Relaxed crystal structures

SnIBr (Pnma), relaxed in optB86b-vdW:
{"group": "Pnma", "cell": {"a": 8.757, "b": 4.354, "c": 10.584}, "sites": [["Sn", "4c", 0.1386, 0.25, 0.1577], ["I", "4c", 0.0066, 0.25, 0.6707], ["Br", "4c", 0.3416, 0.25, 0.4477]]}

NaCdSb (Pnma), relaxed in optB86b-vdW:
{"group": "Pnma", "cell": {"a": 7.947, "b": 4.734, "c": 8.545}, "sites": [["Sb", "4c", 0.2735, 0.25, 0.395], ["Na", "4c", 0.0151, 0.25, 0.6814], ["Cd", "4c", 0.1489, 0.25, 0.0764]]}

NaCdP (Pnma), relaxed in optB86b-vdW:
{"group": "Pnma", "cell": {"a": 7.35, "b": 4.344, "c": 7.836}, "sites": [["P", "4c", 0.2795, 0.25, 0.3916], ["Na", "4c", 0.0173, 0.25, 0.6734], ["Cd", "4c", 0.153, 0.25, 0.0755]]}

LiCaSb (Pnma), relaxed in optB86b-vdW:
{"group": "Pnma", "cell": {"a": 7.586, "b": 4.613, "c": 8.235}, "sites": [["Sb", "4c", 0.2691, 0.25, 0.4013], ["Ca", "4c", 0.0091, 0.25, 0.7034], ["Li", "4c", 0.153, 0.25, 0.0732]]}

LiSrAs (Pnma), relaxed in optB86b-vdW:
{"group": "Pnma", "cell": {"a": 7.576, "b": 4.501, "c": 8.035}, "sites": [["As", "4c", 0.2777, 0.25, 0.4045], ["Sr", "4c", 0.0076, 0.25, 0.7029], ["Li", "4c", 0.1535, 0.25, 0.0712]]}

NaZnP (Pnma), relaxed in optB86b-vdW:
{"group": "Pnma", "cell": {"a": 7.123, "b": 4.115, "c": 7.218}, "sites": [["P", "4c", 0.2954, 0.25, 0.3949], ["Na", "4c", 0.0078, 0.25, 0.6757], ["Zn", "4c", 0.155, 0.25, 0.0782]]}

LiZnAs (Pnma), relaxed in r2SCAN:
{"group": "Pnma", "cell": {"a": 6.809, "b": 4.051, "c": 7.377}, "sites": [["As", "4c", 0.2656, 0.25, 0.3895], ["Li", "4c", 0.0244, 0.25, 0.6689], ["Zn", "4c", 0.1445, 0.25, 0.0703]]}

LiTlSe (Pnma), relaxed in r2SCAN:
{"group": "Pnma", "cell": {"a": 8.405, "b": 4.549, "c": 7.412}, "sites": [["Se", "4c", 0.3187, 0.25, 0.3861], ["Tl", "4c", 0.0261, 0.25, 0.663], ["Li", "4c", 0.1406, 0.25, 0.0807]]}
